Relaxed point defects in IrOs3B4 (P-6m2)

Each is one defect in a periodic cell, named by the atoms that it adds and removes. Nearby atoms may have rearranged, and its site needn't be the most stable one. Unless it was free, the lattice is the bulk crystal's, which may come from another functional.

One interstitial H atom (B8HIr2Os6), relaxed in PBEsol with the lattice free:
17
Lattice="0 0 5.6366 2.9318 5.078 0 -5.8635 0 0" pbc="T T T"
Os -4.394 2.523 0.059
Os -1.461 2.523 0.059
Ir -2.927 5.062 0.069
Os 0.004 5.061 0.059
B -2.927 1.677 1.437
B 0.004 1.704 1.452
B -1.438 4.202 1.452
B 1.447 4.202 1.452
Os -2.927 0.024 2.877
Os -4.358 2.503 2.877
Os -1.496 2.503 2.877
Ir -2.927 5.062 2.885
H 0.004 3.369 3.218
B -2.927 1.677 4.299
B 0.004 1.686 4.315
B -1.453 4.211 4.315
B 1.462 4.211 4.315
